Relaxed structures: LaSb2As3

The amount of Sn in strained LaSb2As3 was varied, by putting it in place of one As atom (next to 6 Sb) in cells of 24 and 12 atoms. In each cell the atoms and the lattice normal to the strained plane relaxed.

LaSb2As3 (Amm2), under +1.5% of biaxial strain in the (10-10) plane (on the ordered crystal's own axes), relaxed in PBE (VASP):
{"group": "Amm2", "cell": {"a": 10.874, "b": 4.231, "c": 7.109}, "sites": [["As", "2a", 0, 0, 0.9964], ["As", "4c", 0.3202, 0, 0.6693], ["La", "2b", 0.5, 0, 0.3314], ["Sb", "4c", 0.1642, 0, 0.3335]]}

LaSb2As3 (Amm2), under +1.5% of biaxial strain in the (10-10) plane (on the ordered crystal's own axes), relaxed in r2SCAN (VASP):
{"group": "Amm2", "cell": {"a": 10.874, "b": 4.231, "c": 7.045}, "sites": [["As", "2a", 0, 0, 0.9952], ["As", "4c", 0.3195, 0, 0.6698], ["La", "2b", 0.5, 0, 0.3312], ["Sb", "4c", 0.164, 0, 0.3336]]}

LaSb2As3 (Amm2), under +1.5% of biaxial strain in the (10-10) plane (on the ordered crystal's own axes), relaxed in LDA (CP2K):
{"group": "Amm2", "cell": {"a": 10.874, "b": 4.231, "c": 6.81}, "sites": [["As", "2a", 0, 0, 0.991], ["As", "4c", 0.3196, 0, 0.6738], ["La", "2b", 0.5, 0, 0.3288], ["Sb", "4c", 0.1651, 0, 0.333]]}

Sn substituting for As (next to 6 Sb) in LaSb2As3 (Amm2), under +1.5% of biaxial strain in the (10-10) plane (on the ordered crystal's own axes), 8.33% Sn, relaxed in PBE (VASP):
{"group": "Fmm2", "cell": {"a": 8.461, "b": 21.747, "c": 14.349}, "sites": [["As", "4a", 0, 0, 0.9964], ["As", "8c", 0, 0.1604, 0.3333], ["As", "8c", 0, 0.1656, 0.8337], ["As", "8d", 0.2473, 0, 0.7501], ["As", "16e", 0.2497, 0.1589, 0.0848], ["La", "8b", 0.25, 0.25, 0.4174], ["La", "8c", 0, 0.2496, 0.6646], ["Sb", "8c", 0, 0.0826, 0.1674], ["Sb", "8c", 0, 0.0832, 0.6701], ["Sb", "16e", 0.2457, 0.0832, 0.9148], ["Sn", "4a", 0, 0, 0.4984]]}

Sn substituting for As (next to 6 Sb) in LaSb2As3 (Amm2), under +1.5% of biaxial strain in the (10-10) plane (on the ordered crystal's own axes), 8.33% Sn, relaxed in r2SCAN (VASP):
{"group": "Fmm2", "cell": {"a": 8.461, "b": 21.747, "c": 14.208}, "sites": [["As", "4a", 0, 0, 0.9959], ["As", "8c", 0, 0.1593, 0.3337], ["As", "8c", 0, 0.1655, 0.8335], ["As", "8d", 0.2484, 0, 0.7495], ["As", "16e", 0.2488, 0.1585, 0.5852], ["La", "8b", 0.25, 0.25, 0.4163], ["La", "8c", 0, 0.2497, 0.1645], ["Sb", "8c", 0, 0.0822, 0.1686], ["Sb", "8c", 0, 0.0834, 0.6692], ["Sb", "16e", 0.2464, 0.0827, 0.9154], ["Sn", "4a", 0, 0, 0.4979]]}

Sn substituting for As (next to 6 Sb) in LaSb2As3 (Amm2), under +1.5% of biaxial strain in the (10-10) plane (on the ordered crystal's own axes), 8.33% Sn, relaxed in LDA (CP2K):
{"group": "Fmm2", "cell": {"a": 8.461, "b": 21.747, "c": 13.719}, "sites": [["As", "4a", 0, 0, 0.9945], ["As", "8c", 0, 0.1599, 0.3363], ["As", "8c", 0, 0.1649, 0.8345], ["As", "8d", 0.2498, 0, 0.7474], ["As", "16e", 0.247, 0.1589, 0.5868], ["La", "8b", 0.25, 0.25, 0.4146], ["La", "8c", 0, 0.2484, 0.1622], ["Sb", "8c", 0, 0.0822, 0.1682], ["Sb", "8c", 0, 0.0841, 0.6697], ["Sb", "16e", 0.2468, 0.0838, 0.916], ["Sn", "4a", 0, 0, 0.495]]}

Sn substituting for As (next to 6 Sb) in LaSb2As3 (Amm2), under +1.5% of biaxial strain in the (10-10) plane (on the ordered crystal's own axes), 16.7% Sn, relaxed in PBE (VASP):
12
Lattice="-4.2306 0 0 0 0 -7.2322 2.1153 -10.8737 3.6161" pbc="T T T"
As -2.115 -3.46 -5.997
La 0 -5.477 -4.847
Sb 0 -1.814 -4.763
As -2.115 0 -3.578
As 0 -3.579 -2.451
As 0 -7.414 -2.381
La -2.115 -5.397 -1.231
Sb -2.115 -1.837 -1.225
Sb -2.115 -9.06 -1.147
Sn 0 0 -0.042
As -2.115 -7.295 1.166
Sb 0 -9.037 2.391

Sn substituting for As (next to 6 Sb) in LaSb2As3 (Amm2), under +1.5% of biaxial strain in the (10-10) plane (on the ordered crystal's own axes), 16.7% Sn, relaxed in r2SCAN (VASP):
12
Lattice="-4.2306 0 0 0 0 -7.1583 2.1153 -10.8737 3.5792" pbc="T T T"
As -2.115 -3.444 -5.933
La 0 -5.484 -4.814
Sb 0 -1.814 -4.709
As -2.115 0 -3.551
As 0 -7.43 -2.354
As 0 -3.576 -2.43
La -2.115 -5.389 -1.234
Sb -2.115 -1.822 -1.195
Sb -2.115 -9.06 -1.13
Sn 0 0 -0.044
As -2.115 -7.298 1.149
Sb 0 -9.052 2.384

Sn substituting for As (next to 6 Sb) in LaSb2As3 (Amm2), under +1.5% of biaxial strain in the (10-10) plane (on the ordered crystal's own axes), 16.7% Sn, relaxed in LDA (CP2K):
12
Lattice="-4.2306 0 0 0 0 -6.9099 2.1153 -10.8737 3.4549" pbc="T T T"
As -2.115 -3.463 -5.712
La 0 -5.456 -4.658
Sb 0 -1.812 -4.561
As -2.115 0 -3.463
As 0 -7.411 -2.257
As 0 -3.561 -2.293
La -2.115 -5.418 -1.203
Sb -2.115 -1.847 -1.155
Sb -2.115 -9.061 -1.106
Sn 0 0 -0.086
As -2.115 -7.313 1.162
Sb 0 -9.026 2.3
